Relaxed structures from a DFT study of these cases:
- the reaction BuSH → C4H9S* + H* (by C-H scission; BuSH = butanethiol) on bare C54-TiSi2(001)
- the reaction BuSH → SBu* + H* (by S-H scission; BuSH = butanethiol) on bare C54-TiSi2(001)
- butanethiol adsorbed on bare C54-TiSi2(001)

They can include metastable forms and reference structures, such as a clean host or a free molecule. Learned potentials proposed many of the starting structures, and made any amorphous part.

A slab (64 Si and 32 Ti atoms), relaxed in r2SCAN+rVV10 with the first 48 atoms held:
96
Lattice="12.5473 0 0 -1.763 12.492 0 0 0 27.5" pbc="T T F"
Si 4.962 0.254 6
Ti 2.242 0.781 6
Si 12.07 1.307 6
Si 9.447 1.816 6
Ti 6.727 2.342 6
Si 4.008 2.869 6
Si 1.384 3.377 6
Ti 11.212 3.904 6
Si 8.493 4.43 6
Si 5.869 4.939 6
Ti 3.15 5.465 6
Si 0.43 5.992 6
Si 10.354 6.5 6
Ti 7.634 7.027 6
Si 4.915 7.553 6
Si 2.292 8.062 6
Ti -0.428 8.588 6
Si 9.4 9.115 6
Si 6.776 9.623 6
Ti 4.057 10.15 6
Si 1.338 10.676 6
Si -1.286 11.184 6
Ti 8.542 11.711 6
Si 5.822 12.238 6
Ti 0 0 8.127
Si 9.828 0.527 8.127
Si 7.204 1.035 8.127
Ti 4.485 1.562 8.127
Si 1.765 2.088 8.127
Si 11.689 2.596 8.127
Ti 8.97 3.123 8.127
Si 6.25 3.65 8.127
Si 3.627 4.158 8.127
Ti 0.907 4.684 8.127
Si 10.735 5.211 8.127
Si 8.112 5.719 8.127
Ti 5.392 6.246 8.127
Si 2.673 6.773 8.127
Si 0.049 7.281 8.127
Ti 9.877 7.808 8.127
Si 7.158 8.334 8.127
Si 4.534 8.842 8.127
Ti 1.815 9.369 8.127
Si -0.905 9.896 8.127
Si 9.019 10.404 8.127
Ti 6.299 10.931 8.127
Si 3.58 11.457 8.127
Si 0.956 11.965 8.127
Ti 6.273 -0.001 10.246
Ti 2.697 3.123 10.246
Ti -0.882 6.246 10.246
Ti 8.089 9.369 10.245
Si 3.537 0.579 10.29
Si 0.905 1.071 10.261
Ti 10.758 1.562 10.348
Si 8.063 2.052 10.262
Si 5.434 2.543 10.291
Si -0.042 3.703 10.29
Si 9.875 4.195 10.262
Ti 7.181 4.684 10.347
Si 4.485 5.175 10.261
Si 1.855 5.666 10.291
Si 8.929 6.826 10.291
Si 6.299 7.316 10.262
Ti 3.603 7.808 10.348
Si 0.908 8.298 10.261
Si 10.824 8.788 10.29
Si 5.353 9.949 10.291
Si 2.722 10.441 10.261
Ti 0.026 10.93 10.348
Si 9.878 11.421 10.261
Si 7.247 11.913 10.29
Si 11.29 0.034 12.392
Ti 8.608 0.734 12.389
Ti 0.361 2.388 12.389
Si 10.224 3.089 12.393
Si 7.711 3.158 12.392
Ti 5.026 3.855 12.389
Ti 9.333 5.515 12.389
Si 6.649 6.21 12.392
Si 4.139 6.282 12.392
Ti 1.452 6.98 12.388
Ti 5.756 8.635 12.388
Si 3.071 9.334 12.391
Si 0.558 9.406 12.391
Ti 10.42 10.1 12.388
Ti 2.179 11.759 12.388
Si -0.507 12.456 12.39
Si 5.854 1.178 12.467
Si 3.116 1.942 12.465
Si 2.267 4.303 12.464
Si -0.457 5.067 12.465
Si 11.247 7.425 12.465
Si 8.504 8.193 12.467
Si 7.666 10.55 12.464
Si 4.938 11.311 12.464

A slab (4 C, 10 H, 1 S, 64 Si and 32 Ti atoms), relaxed in r2SCAN+rVV10 with the first 48 atoms held:
111
Lattice="12.5473 0 0 -1.763 12.492 0 0 0 27.5" pbc="T T F"
Si 4.962 0.254 6
Ti 2.242 0.781 6
Si 12.07 1.307 6
Si 9.447 1.816 6
Ti 6.727 2.342 6
Si 4.008 2.869 6
Si 1.384 3.377 6
Ti 11.212 3.904 6
Si 8.493 4.43 6
Si 5.869 4.939 6
Ti 3.15 5.465 6
Si 0.43 5.992 6
Si 10.354 6.5 6
Ti 7.634 7.027 6
Si 4.915 7.553 6
Si 2.292 8.062 6
Ti -0.428 8.588 6
Si 9.4 9.115 6
Si 6.776 9.623 6
Ti 4.057 10.15 6
Si 1.338 10.676 6
Si -1.286 11.184 6
Ti 8.542 11.711 6
Si 5.822 12.238 6
Ti 0 0 8.127
Si 9.828 0.527 8.127
Si 7.204 1.035 8.127
Ti 4.485 1.562 8.127
Si 1.765 2.088 8.127
Si 11.689 2.596 8.127
Ti 8.97 3.123 8.127
Si 6.25 3.65 8.127
Si 3.627 4.158 8.127
Ti 0.907 4.684 8.127
Si 10.735 5.211 8.127
Si 8.112 5.719 8.127
Ti 5.392 6.246 8.127
Si 2.673 6.773 8.127
Si 0.049 7.281 8.127
Ti 9.877 7.808 8.127
Si 7.158 8.334 8.127
Si 4.534 8.842 8.127
Ti 1.814 9.369 8.127
Si -0.905 9.896 8.127
Si 9.019 10.404 8.127
Ti 6.299 10.93 8.127
Si 3.58 11.457 8.127
Si 0.956 11.965 8.127
Ti 2.699 3.122 10.244
Ti -0.879 6.245 10.242
Ti 8.088 9.367 10.244
Ti 4.515 12.49 10.244
Si 3.536 0.571 10.303
Si 0.905 1.089 10.264
Ti 10.756 1.56 10.344
Si 8.066 2.054 10.26
Si 5.434 2.542 10.286
Si -0.033 3.688 10.318
Si 9.886 4.187 10.26
Si 4.483 5.179 10.26
Si 1.855 5.667 10.289
Si 8.93 6.825 10.287
Si 6.3 7.318 10.259
Ti 3.603 7.808 10.343
Si 0.91 8.3 10.261
Si 10.823 8.789 10.284
Si 5.347 9.948 10.289
Si 2.722 10.448 10.275
Ti 0.025 10.93 10.336
Si 9.886 11.423 10.258
Si 7.248 11.91 10.285
Ti 7.183 4.683 10.35
Si -0.523 12.43 12.347
Si 11.258 0.018 12.383
Ti 8.612 0.734 12.379
Si 5.871 1.196 12.449
Si 3.173 1.94 12.43
Si 10.264 3.093 12.395
Si 7.744 3.166 12.395
Ti 5.049 3.868 12.379
Ti 9.335 5.513 12.383
Si 6.652 6.216 12.392
Si 4.14 6.29 12.394
Ti 1.44 6.976 12.389
Ti 5.751 8.635 12.388
Si 3.061 9.313 12.392
Si 0.538 9.405 12.387
Ti 10.414 10.098 12.38
Ti 2.187 11.763 12.442
Ti 0.386 2.38 12.487
Si 2.272 4.327 12.451
Si -0.471 5.087 12.469
Si 11.233 7.439 12.456
Si 8.506 8.184 12.465
Si 7.659 10.538 12.466
Si 4.947 11.31 12.461
H 1.685 11.107 14.633
H 4.116 0.271 14.929
S 0.338 2.558 15.062
H -0.57 12.257 15.091
H 2.591 1.923 15.239
C 2.086 11.806 15.391
H 11.924 1.712 15.484
H 3.008 11.359 15.762
C 1.738 1.691 15.879
C 1.532 0.195 16.041
C 1.042 11.97 16.494
H 0.733 0.023 16.769
H 1.89 2.173 16.847
H 0.773 10.981 16.874
H 3.252 0.02 17.336

A slab (4 C, 10 H, 1 S, 64 Si and 32 Ti atoms), relaxed in r2SCAN+rVV10 with the first 48 atoms held:
111
Lattice="12.5473 0 0 -1.763 12.492 0 0 0 27.5" pbc="T T F"
Si 4.962 0.254 6
Ti 2.242 0.781 6
Si 12.07 1.307 6
Si 9.447 1.816 6
Ti 6.727 2.342 6
Si 4.008 2.869 6
Si 1.384 3.377 6
Ti 11.212 3.904 6
Si 8.493 4.43 6
Si 5.869 4.939 6
Ti 3.15 5.465 6
Si 0.43 5.992 6
Si 10.354 6.5 6
Ti 7.634 7.027 6
Si 4.915 7.553 6
Si 2.292 8.062 6
Ti -0.428 8.588 6
Si 9.4 9.115 6
Si 6.776 9.623 6
Ti 4.057 10.15 6
Si 1.338 10.676 6
Si -1.286 11.184 6
Ti 8.542 11.711 6
Si 5.822 12.238 6
Ti 0 0 8.127
Si 9.828 0.527 8.127
Si 7.204 1.035 8.127
Ti 4.485 1.562 8.127
Si 1.765 2.088 8.127
Si 11.689 2.596 8.127
Ti 8.97 3.123 8.127
Si 6.25 3.65 8.127
Si 3.627 4.158 8.127
Ti 0.907 4.684 8.127
Si 10.735 5.211 8.127
Si 8.112 5.719 8.127
Ti 5.392 6.246 8.127
Si 2.673 6.773 8.127
Si 0.049 7.281 8.127
Ti 9.877 7.808 8.127
Si 7.158 8.334 8.127
Si 4.534 8.842 8.127
Ti 1.814 9.369 8.127
Si -0.905 9.896 8.127
Si 9.019 10.404 8.127
Ti 6.299 10.93 8.127
Si 3.58 11.457 8.127
Si 0.956 11.965 8.127
Ti 6.277 0.001 10.243
Ti 2.695 3.123 10.246
Si 9.873 4.2 10.247
Ti -0.878 6.247 10.246
Ti 8.084 9.369 10.245
Si 3.534 0.575 10.283
Si 0.905 1.08 10.275
Ti 10.758 1.562 10.342
Si 8.065 2.048 10.273
Si 5.435 2.544 10.287
Si -0.035 3.693 10.315
Ti 7.177 4.686 10.339
Si 4.479 5.177 10.26
Si 1.857 5.668 10.291
Si 8.929 6.826 10.284
Si 6.299 7.317 10.261
Ti 3.604 7.807 10.348
Si 0.906 8.299 10.26
Si 10.822 8.789 10.282
Si 5.351 9.949 10.29
Si 2.727 10.436 10.259
Ti 0.026 10.93 10.34
Si 9.88 11.418 10.25
Si 7.242 11.921 10.311
Si 11.258 0.009 12.363
Ti 8.586 0.746 12.441
Si 5.811 1.177 12.45
Si 3.198 1.916 12.422
Si 10.259 3.111 12.353
Si 7.735 3.204 12.385
Ti 5.045 3.867 12.387
Si 2.259 4.328 12.449
Ti 9.342 5.518 12.384
Si 6.662 6.207 12.394
Si 4.151 6.287 12.395
Ti 1.445 6.985 12.388
Ti 5.76 8.637 12.387
Si 3.061 9.324 12.392
Si 0.55 9.415 12.391
Ti 10.415 10.095 12.382
Ti 2.168 11.748 12.388
Si -0.524 12.419 12.388
Ti 0.382 2.377 12.47
Si -0.467 5.1 12.484
Si 11.239 7.447 12.455
Si 8.515 8.173 12.459
Si 7.677 10.526 12.475
Si 4.915 11.3 12.455
H 8.148 1.414 14.614
H 9.299 0.037 14.869
S 0.562 2.255 15.03
H 10.237 2.829 15.069
H 11.475 0.574 15.208
C 8.584 0.715 15.351
H 0.293 3.509 15.447
H 7.757 0.104 15.713
C 11.68 1.436 15.847
C 10.46 2.322 16.016
C 9.231 1.531 16.467
H 10.689 3.106 16.745
H 12.033 1.067 16.812
H 8.49 2.228 16.866
H 9.505 0.866 17.293

A slab (4 C, 10 H, 1 S, 64 Si and 32 Ti atoms), relaxed in r2SCAN+rVV10 with the first 48 atoms held:
111
Lattice="12.5473 0 0 -1.763 12.492 0 0 0 27.5" pbc="T T F"
Si 4.962 0.254 6
Ti 2.242 0.781 6
Si 12.07 1.307 6
Si 9.447 1.816 6
Ti 6.727 2.342 6
Si 4.008 2.869 6
Si 1.384 3.377 6
Ti 11.212 3.904 6
Si 8.493 4.43 6
Si 5.869 4.939 6
Ti 3.15 5.465 6
Si 0.43 5.992 6
Si 10.354 6.5 6
Ti 7.634 7.027 6
Si 4.915 7.553 6
Si 2.292 8.062 6
Ti -0.428 8.588 6
Si 9.4 9.115 6
Si 6.776 9.623 6
Ti 4.057 10.15 6
Si 1.338 10.676 6
Si -1.286 11.184 6
Ti 8.542 11.711 6
Si 5.822 12.238 6
Ti 0 0 8.127
Si 9.828 0.527 8.127
Si 7.204 1.035 8.127
Ti 4.485 1.562 8.127
Si 1.765 2.088 8.127
Si 11.689 2.596 8.127
Ti 8.97 3.123 8.127
Si 6.25 3.65 8.127
Si 3.627 4.158 8.127
Ti 0.907 4.684 8.127
Si 10.735 5.211 8.127
Si 8.112 5.719 8.127
Ti 5.392 6.246 8.127
Si 2.673 6.773 8.127
Si 0.049 7.281 8.127
Ti 9.877 7.808 8.127
Si 7.158 8.334 8.127
Si 4.534 8.842 8.127
Ti 1.814 9.369 8.127
Si -0.905 9.896 8.127
Si 9.019 10.404 8.127
Ti 6.299 10.93 8.127
Si 3.58 11.457 8.127
Si 0.956 11.965 8.127
Ti 2.701 3.123 10.239
Si 9.88 4.199 10.247
Ti -0.879 6.243 10.248
Ti 8.09 9.368 10.246
Ti 4.512 12.489 10.243
Si 3.537 0.572 10.295
Si 0.902 1.091 10.274
Ti 10.753 1.562 10.346
Si 8.065 2.054 10.257
Si 5.432 2.542 10.288
Si -0.033 3.69 10.317
Ti 7.181 4.685 10.345
Si 4.484 5.183 10.26
Si 1.856 5.666 10.291
Si 8.932 6.825 10.289
Si 6.301 7.319 10.259
Ti 3.605 7.808 10.342
Si 0.91 8.296 10.263
Si 10.827 8.788 10.286
Si 5.351 9.947 10.289
Si 2.724 10.442 10.267
Ti 0.026 10.931 10.339
Si 9.883 11.424 10.261
Si 7.25 11.91 10.286
Si 11.282 0.028 12.396
Ti 8.612 0.738 12.376
Si 3.174 1.944 12.433
Si 10.209 3.094 12.351
Si 7.7 3.157 12.395
Ti 5.047 3.87 12.383
Si 2.3 4.326 12.446
Ti 9.327 5.507 12.386
Si 6.654 6.213 12.389
Si 4.142 6.297 12.393
Ti 1.447 6.978 12.392
Ti 5.759 8.636 12.388
Si 3.066 9.315 12.392
Si 0.55 9.407 12.389
Ti 10.422 10.099 12.382
Ti 2.191 11.754 12.412
Si -0.506 12.437 12.368
Si 5.862 1.183 12.459
Ti 0.384 2.395 12.482
Si -0.477 5.069 12.48
Si 11.229 7.426 12.464
Si 8.518 8.189 12.466
Si 7.668 10.545 12.469
Si 4.952 11.307 12.455
H 2.338 12.128 14.741
H 2.35 1.178 14.955
S -0.106 2.505 15.064
H 0.006 11.24 15.337
H 12.497 0.199 15.425
H 0.848 3.344 15.517
H 2.353 10.572 15.613
C 2.085 11.626 15.694
C 1.973 0.803 15.911
C 0.467 1.006 15.951
C 0.616 11.829 16.033
H 2.747 12.099 16.423
H 2.453 1.404 16.69
H 0.073 1.059 16.967
H 0.406 11.445 17.037

A slab (4 C, 10 H, 1 S, 64 Si and 32 Ti atoms), relaxed in r2SCAN+rVV10 with the first 48 atoms held:
111
Lattice="12.5473 0 0 -1.763 12.492 0 0 0 27.5" pbc="T T F"
Si 4.962 0.254 6
Ti 2.242 0.781 6
Si 12.07 1.307 6
Si 9.447 1.816 6
Ti 6.727 2.342 6
Si 4.008 2.869 6
Si 1.384 3.377 6
Ti 11.212 3.904 6
Si 8.493 4.43 6
Si 5.869 4.939 6
Ti 3.15 5.465 6
Si 0.43 5.992 6
Si 10.354 6.5 6
Ti 7.634 7.027 6
Si 4.915 7.553 6
Si 2.292 8.062 6
Ti -0.428 8.588 6
Si 9.4 9.115 6
Si 6.776 9.623 6
Ti 4.057 10.15 6
Si 1.338 10.676 6
Si -1.286 11.184 6
Ti 8.542 11.711 6
Si 5.822 12.238 6
Ti 0 0 8.127
Si 9.828 0.527 8.127
Si 7.204 1.035 8.127
Ti 4.485 1.562 8.127
Si 1.765 2.088 8.127
Si 11.689 2.596 8.127
Ti 8.97 3.123 8.127
Si 6.25 3.65 8.127
Si 3.627 4.158 8.127
Ti 0.907 4.684 8.127
Si 10.735 5.211 8.127
Si 8.112 5.719 8.127
Ti 5.392 6.246 8.127
Si 2.673 6.773 8.127
Si 0.049 7.281 8.127
Ti 9.877 7.808 8.127
Si 7.158 8.334 8.127
Si 4.534 8.842 8.127
Ti 1.814 9.369 8.127
Si -0.905 9.896 8.127
Si 9.019 10.404 8.127
Ti 6.299 10.93 8.127
Si 3.58 11.457 8.127
Si 0.956 11.965 8.127
Ti 2.697 3.124 10.248
Ti 11.661 6.246 10.242
Ti 8.092 9.37 10.248
Ti 4.507 12.49 10.241
Si 3.535 0.578 10.291
Si 0.91 1.067 10.26
Si 8.065 2.05 10.251
Si 5.424 2.558 10.318
Si -0.043 3.704 10.285
Si 9.874 4.195 10.266
Ti 7.183 4.684 10.344
Si 4.486 5.164 10.276
Si 1.861 5.667 10.284
Si 8.932 6.825 10.293
Si 6.289 7.321 10.252
Ti 3.602 7.808 10.338
Si 0.904 8.3 10.26
Si 10.826 8.791 10.289
Si 5.351 9.949 10.284
Si 2.725 10.437 10.262
Ti 0.027 10.932 10.347
Si 9.879 11.418 10.26
Si 7.246 11.911 10.286
Ti 10.759 1.564 10.351
Si 11.282 0.028 12.393
Ti 8.601 0.73 12.383
Ti 0.334 2.376 12.381
Si 7.667 3.136 12.366
Si 10.19 3.078 12.402
Si 2.182 4.32 12.429
Ti 9.358 5.524 12.391
Si 6.692 6.242 12.366
Si 4.158 6.325 12.384
Ti 1.464 6.986 12.388
Ti 5.754 8.641 12.384
Si 3.07 9.315 12.394
Si 0.558 9.408 12.392
Ti 10.415 10.097 12.386
Ti 2.184 11.755 12.389
Si -0.516 12.453 12.394
Si 5.856 1.143 12.474
Si 3.118 1.921 12.457
Ti 5.002 3.864 12.485
Si -0.436 5.067 12.456
Si 11.283 7.433 12.459
Si 8.49 8.209 12.487
Si 7.658 10.557 12.465
Si 4.938 11.289 12.451
H 7.637 4.498 14.848
H 9.902 5.501 14.984
S 4.955 3.728 15.076
H 3.716 4.2 15.299
H 5.63 6.026 15.312
H 7.874 6.897 15.556
C 7.353 4.835 15.854
C 5.863 5.118 15.871
C 9.67 5.809 16.015
C 8.183 6.066 16.2
H 10.267 6.699 16.214
H 7.589 4.006 16.53
H 10.023 5.001 16.66
H 5.482 5.211 16.889
H 7.982 6.377 17.23

A slab (4 C, 10 H, 1 S, 64 Si and 32 Ti atoms), relaxed in r2SCAN+rVV10 with the first 48 atoms held:
111
Lattice="12.5473 0 0 -1.763 12.492 0 0 0 27.5" pbc="T T F"
Si 4.962 0.254 6
Ti 2.242 0.781 6
Si 12.07 1.307 6
Si 9.447 1.816 6
Ti 6.727 2.342 6
Si 4.008 2.869 6
Si 1.384 3.377 6
Ti 11.212 3.904 6
Si 8.493 4.43 6
Si 5.869 4.939 6
Ti 3.15 5.465 6
Si 0.43 5.992 6
Si 10.354 6.5 6
Ti 7.634 7.027 6
Si 4.915 7.553 6
Si 2.292 8.062 6
Ti -0.428 8.588 6
Si 9.4 9.115 6
Si 6.776 9.623 6
Ti 4.057 10.15 6
Si 1.338 10.676 6
Si -1.286 11.184 6
Ti 8.542 11.711 6
Si 5.822 12.238 6
Ti 0 0 8.127
Si 9.828 0.527 8.127
Si 7.204 1.035 8.127
Ti 4.485 1.562 8.127
Si 1.765 2.088 8.127
Si 11.689 2.596 8.127
Ti 8.97 3.123 8.127
Si 6.25 3.65 8.127
Si 3.627 4.158 8.127
Ti 0.907 4.684 8.127
Si 10.735 5.211 8.127
Si 8.112 5.719 8.127
Ti 5.392 6.246 8.127
Si 2.673 6.773 8.127
Si 0.049 7.281 8.127
Ti 9.877 7.808 8.127
Si 7.158 8.334 8.127
Si 4.534 8.842 8.127
Ti 1.814 9.369 8.127
Si -0.905 9.896 8.127
Si 9.019 10.404 8.127
Ti 6.299 10.93 8.127
Si 3.58 11.457 8.127
Si 0.956 11.965 8.127
Si 9.855 4.209 10.245
Ti 11.656 6.26 10.244
Ti 8.084 9.37 10.246
Si 9.883 11.414 10.249
Ti 4.527 12.484 10.241
Si 3.541 0.536 10.255
Si 0.916 1.06 10.281
Si 8.073 2.051 10.272
Si 5.432 2.532 10.283
Ti 2.696 3.123 10.308
Si -0.03 3.701 10.31
Ti 7.165 4.684 10.349
Si 4.47 5.19 10.267
Si 1.852 5.71 10.264
Si 8.924 6.829 10.286
Si 6.298 7.321 10.262
Ti 3.603 7.805 10.339
Si 0.887 8.316 10.254
Si 10.819 8.799 10.278
Si 5.355 9.938 10.289
Si 2.744 10.421 10.253
Ti 0.026 10.932 10.331
Si 7.248 11.918 10.302
Ti 10.768 1.562 10.352
Si 10.27 3.126 12.343
Ti 8.569 0.724 12.415
Si 3.352 1.747 12.36
Ti 0.388 2.382 12.44
Si 7.737 3.19 12.402
Ti 5.045 3.863 12.363
Si 2.053 4.497 12.389
Ti 9.347 5.525 12.389
Si 6.663 6.217 12.396
Si 4.137 6.292 12.409
Ti 1.42 7.032 12.387
Si 11.228 7.481 12.439
Ti 5.777 8.642 12.395
Si 3.081 9.288 12.374
Si 0.554 9.464 12.373
Ti 10.411 10.096 12.388
Si 4.902 11.285 12.45
Ti 2.196 11.71 12.385
Si -0.507 12.414 12.41
Si 9.493 12.486 12.364
Si 5.869 1.153 12.476
Si -0.498 5.157 12.512
Si 8.512 8.177 12.462
Si 7.691 10.534 12.481
H 10.637 1.533 14.584
H 8.635 0.04 14.659
S 0.773 2.528 14.971
H 0.225 3.721 15.286
H 8.057 1.555 15.427
C 8.486 0.569 15.618
C 10.741 1.658 15.67
H -0.007 0.472 15.796
H 10.414 2.682 15.883
C 12.205 1.491 16.005
H 5.98 12.463 16.148
C 9.819 0.654 16.351
H 8.526 12.157 16.356
H -0.113 1.719 17.048
H 9.658 0.931 17.397

A slab (4 C, 10 H, 1 S, 64 Si and 32 Ti atoms), relaxed in r2SCAN+rVV10 with the first 48 atoms held:
111
Lattice="12.5473 0 0 -1.763 12.492 0 0 0 27.5" pbc="T T F"
Si 4.962 0.254 6
Ti 2.242 0.781 6
Si 12.07 1.307 6
Si 9.447 1.816 6
Ti 6.727 2.342 6
Si 4.008 2.869 6
Si 1.384 3.377 6
Ti 11.212 3.904 6
Si 8.493 4.43 6
Si 5.869 4.939 6
Ti 3.15 5.465 6
Si 0.43 5.992 6
Si 10.354 6.5 6
Ti 7.634 7.027 6
Si 4.915 7.553 6
Si 2.292 8.062 6
Ti -0.428 8.588 6
Si 9.4 9.115 6
Si 6.776 9.623 6
Ti 4.057 10.15 6
Si 1.338 10.676 6
Si -1.286 11.184 6
Ti 8.542 11.711 6
Si 5.822 12.238 6
Ti 0 0 8.127
Si 9.828 0.527 8.127
Si 7.204 1.035 8.127
Ti 4.485 1.562 8.127
Si 1.765 2.088 8.127
Si 11.689 2.596 8.127
Ti 8.97 3.123 8.127
Si 6.25 3.65 8.127
Si 3.627 4.158 8.127
Ti 0.907 4.684 8.127
Si 10.735 5.211 8.127
Si 8.112 5.719 8.127
Ti 5.392 6.246 8.127
Si 2.673 6.773 8.127
Si 0.049 7.281 8.127
Ti 9.877 7.808 8.127
Si 7.158 8.334 8.127
Si 4.534 8.842 8.127
Ti 1.814 9.369 8.127
Si -0.905 9.896 8.127
Si 9.019 10.404 8.127
Ti 6.299 10.93 8.127
Si 3.58 11.457 8.127
Si 0.956 11.965 8.127
Ti 6.278 0 10.245
Ti 2.7 3.123 10.244
Ti -0.879 6.245 10.241
Ti 8.086 9.367 10.246
Si 3.534 0.576 10.284
Si 0.905 1.084 10.282
Ti 10.756 1.559 10.342
Si 8.069 2.054 10.26
Si 5.434 2.541 10.285
Si -0.034 3.688 10.316
Si 9.879 4.198 10.253
Ti 7.18 4.685 10.35
Si 4.483 5.18 10.259
Si 1.857 5.666 10.293
Si 8.931 6.825 10.292
Si 6.298 7.319 10.259
Ti 3.602 7.807 10.346
Si 0.903 8.301 10.26
Si 10.823 8.788 10.288
Si 5.35 9.947 10.288
Si 2.724 10.44 10.261
Ti 0.026 10.931 10.342
Si 9.886 11.416 10.257
Si 7.247 11.91 10.287
Si 11.26 0.01 12.379
Ti 8.6 0.728 12.378
Si 3.2 1.918 12.423
Si 10.227 3.084 12.358
Si 7.713 3.153 12.399
Ti 5.053 3.869 12.378
Ti 9.334 5.51 12.392
Si 6.657 6.222 12.391
Si 4.143 6.286 12.395
Ti 1.449 6.989 12.385
Ti 5.753 8.64 12.387
Si 3.073 9.332 12.392
Si 0.563 9.422 12.391
Ti 10.419 10.096 12.388
Ti 2.176 11.758 12.391
Si -0.522 12.425 12.394
Si 5.848 1.178 12.466
Ti 0.39 2.387 12.485
Si 2.28 4.318 12.458
Si -0.455 5.084 12.458
Si 11.239 7.439 12.452
Si 8.506 8.188 12.471
Si 7.667 10.536 12.473
Si 4.917 11.316 12.468
H 10.702 3.777 14.954
H 9.019 5.518 14.965
S 0.508 2.191 15.067
H 11.949 1.503 15.417
H 0.582 4.523 15.355
H 11.367 6.118 15.627
C 0.057 3.752 15.925
C 11.109 4.014 15.943
C 9.289 5.75 16.008
H 9.036 6.798 16.177
C 10.761 5.464 16.263
H 8.639 5.131 16.63
H 10.62 3.337 16.653
H 0.484 3.708 16.928
H 11.016 5.701 17.301
